Relaxed surfaces of AgZn2GaSe4 (I-42m)

Miller indices refer to the conventional cell with roughly a = 5.9 Å, c = 11.4 Å. A slab's termination, or an adsorbate's site, needn't be the most stable one. Unless it was free, the lattice is the bulk crystal's, which may come from another functional.

A (001) slab with Se4Zn2 beyond the crystal's formula (4 Ag, 4 Ga, 20 Se and 10 Zn atoms), relaxed in r2SCAN+rVV10:
38
Lattice="5.8001 0 0 0 11.6003 0 0 0 28.2492" pbc="T T F"
Se 4.944 4.934 7.287
Se 0.86 6.64 7.284
Zn 2.903 5.789 8.522
Zn 5.516 3.461 9.141
Zn 0.29 8.13 9.126
Se 4.215 1.597 9.705
Se 1.574 10.005 9.693
Se 1.723 4.3 10.048
Se 4.078 7.298 10.032
Ag 5.786 11.586 11.056
Ag 0.009 5.817 11.333
Ga 3.031 2.761 11.405
Ga 2.767 8.838 11.384
Se 1.498 1.453 12.717
Se 4.272 10.14 12.724
Se 4.323 4.24 12.818
Se 1.509 7.365 12.824
Zn 0.064 2.865 14.132
Zn 2.964 5.835 14.117
Zn 5.74 8.735 14.126
Zn 2.84 11.565 14.123
Se 4.409 1.336 15.425
Se 1.423 4.46 15.431
Se 4.399 7.247 15.532
Se 1.372 10.161 15.525
Ga 0.131 5.939 16.844
Ag 2.909 2.883 16.916
Ga 5.667 11.463 16.865
Ag 2.885 8.714 17.193
Se 1.178 1.403 18.217
Se 4.623 4.4 18.202
Se 1.315 7.104 18.544
Se 4.474 10.295 18.557
Zn 3.19 0.571 19.123
Zn 2.616 5.24 19.108
Zn 0.003 2.911 19.727
Se 3.76 2.06 20.965
Se 2.044 3.766 20.962

A (001) slab (2 Ag, 2 Ga, 8 Se and 4 Zn atoms), relaxed in r2SCAN+rVV10:
16
Lattice="5.8001 0 0 0 5.8001 0 0 0 25.5561" pbc="T T F"
Se 1.741 1.457 8.462
Zn 0 2.9 8.501
Se 4.059 4.344 8.462
Ag 0 0 9.825
Ga 2.9 2.9 10.023
Se 4.31 1.526 11.426
Se 1.49 4.274 11.426
Zn 2.9 0 12.741
Zn 0 2.9 12.815
Se 1.41 1.374 14.13
Se 4.39 4.426 14.13
Ga 0 0 15.534
Ag 2.9 2.9 15.731
Zn 2.9 0 17.056
Se 4.641 1.443 17.094
Se 1.159 4.357 17.094

A (001) slab with Se10Zn4 beyond the crystal's formula (2 Ag, 2 Ga, 18 Se and 8 Zn atoms), relaxed in r2SCAN+rVV10:
30
Lattice="5.8001 0 0 0 11.6003 0 0 0 28.4411" pbc="T T F"
Se 0.089 5.802 8.841
Se 0.982 0.832 10.093
Se 4.52 4.369 10.121
Se 1.46 7.231 10.121
Se 5 10.769 10.092
Zn 2.991 -0.001 11.434
Zn 0.091 2.743 11.426
Zn 2.99 5.8 11.409
Zn 0.089 8.856 11.425
Se 1.593 4.24 12.726
Se 4.388 7.36 12.726
Se 4.292 1.544 12.825
Se 1.689 10.055 12.824
Ag 0.092 0 14.221
Ga 2.991 2.978 14.22
Ag 0.091 5.8 14.221
Ga 2.991 8.622 14.221
Se 1.689 1.545 15.617
Se 4.292 10.056 15.617
Se 4.388 4.24 15.715
Se 1.593 7.361 15.715
Zn 2.991 0.001 17.007
Zn 0.089 2.744 17.016
Zn 2.99 5.801 17.032
Zn 0.091 8.857 17.015
Se 5 0.831 18.349
Se 1.46 4.369 18.32
Se 4.52 7.231 18.32
Se 0.982 10.768 18.348
Se 0.089 5.799 19.6

A (001) slab with Ag2Se4Zn2 beyond the crystal's formula (6 Ag, 4 Ga, 20 Se and 10 Zn atoms), relaxed in r2SCAN+rVV10:
40
Lattice="5.8001 0 0 0 11.6003 0 0 0 31.1342" pbc="T T F"
Ag 5.794 0.013 8.561
Se 1.767 1.741 8.648
Se 4.031 9.873 8.637
Zn 2.892 11.599 9.845
Zn 0.556 2.594 10.489
Zn 5.242 9.011 10.474
Se 1.442 4.657 11.24
Se 4.353 6.951 11.226
Se 4.458 1.371 11.441
Se 1.348 10.215 11.434
Ag 2.815 3.02 12.658
Ga 5.797 5.813 12.731
Ag 2.994 8.576 12.674
Ga 0.003 11.59 12.88
Se 1.421 1.398 14.229
Se 4.424 4.426 14.2
Se 1.36 7.193 14.211
Se 4.395 10.189 14.243
Zn 5.798 2.914 15.539
Zn 2.899 5.816 15.532
Zn 5.8 8.685 15.602
Zn 2.898 11.586 15.595
Se 4.321 1.502 16.905
Se 1.495 4.312 16.891
Se 4.26 7.308 16.923
Se 1.524 10.074 16.934
Ga 2.903 2.911 18.254
Ga 2.896 8.688 18.403
Ag 0.094 5.924 18.46
Ag 5.715 11.48 18.476
Se 1.558 1.529 19.693
Se 4.248 4.285 19.7
Se 1.453 7.549 19.908
Se 4.342 9.844 19.894
Zn 3.456 0.306 20.645
Zn 2.342 5.489 20.66
Zn 5.792 2.902 21.289
Se 4.667 1.16 22.486
Se 1.131 4.627 22.497
Ag 2.893 2.888 22.573

A (001) slab with AgGaSe4 beyond the crystal's formula (3 Ag, 3 Ga, 12 Se and 4 Zn atoms), relaxed in r2SCAN+rVV10:
22
Lattice="5.8001 0 0 0 5.8001 0 0 0 28.4411" pbc="T T F"
Se 0.767 1.956 7.207
Se 5.033 3.845 7.207
Ag 2.9 2.9 8.544
Ga 0 0 8.655
Se 4.346 1.306 10.089
Se 1.454 4.494 10.089
Zn 0 2.9 11.325
Zn 2.9 0 11.537
Se 1.507 1.564 12.779
Se 4.293 4.236 12.779
Ag 0 0 14.221
Ga 2.9 2.9 14.221
Se 4.293 1.564 15.662
Se 1.507 4.236 15.662
Zn 2.9 0 16.904
Zn 0 2.9 17.116
Se 1.454 1.306 18.352
Se 4.346 4.494 18.352
Ga 0 0 19.786
Ag 2.9 2.9 19.897
Se 5.033 1.956 21.234
Se 0.767 3.845 21.234

A (001) slab with Ga4Se14Zn4 beyond the crystal's formula (2 Ag, 6 Ga, 22 Se and 8 Zn atoms), relaxed in r2SCAN+rVV10:
38
Lattice="5.8001 0 0 0 11.6003 0 0 0 28.4411" pbc="T T F"
Se 5.397 11.217 6.649
Se 4.872 7.55 7.302
Se 0.748 9.274 7.314
Ga 5.655 11.372 8.985
Ga 5.553 6.366 9.202
Se 1.385 1.33 9.892
Se 4.364 4.473 9.894
Se 1.571 7.39 10.199
Se 4.196 10.017 10.197
Zn 5.798 2.901 11.245
Zn 2.79 11.595 11.444
Zn 2.923 5.777 11.468
Zn 5.791 8.751 11.588
Se 4.235 1.579 12.652
Se 1.495 4.236 12.692
Se 4.259 7.309 12.878
Se 1.49 10.125 12.925
Ga 2.881 2.9 14.148
Ag 5.541 0 14.221
Ag 0.114 5.8 14.221
Ga 2.881 8.701 14.293
Se 1.49 1.476 15.516
Se 4.259 4.292 15.563
Se 1.495 7.364 15.749
Se 4.235 10.021 15.789
Zn 5.791 2.849 16.853
Zn 2.79 0.005 16.997
Zn 2.923 5.824 16.974
Zn 5.798 8.7 17.196
Se 4.196 1.584 18.244
Se 1.571 4.21 18.242
Se 4.364 7.128 18.547
Se 1.385 10.27 18.549
Ga 5.553 5.234 19.239
Ga 5.655 0.229 19.456
Se 0.748 2.326 21.127
Se 4.872 4.05 21.139
Se 5.397 0.383 21.792
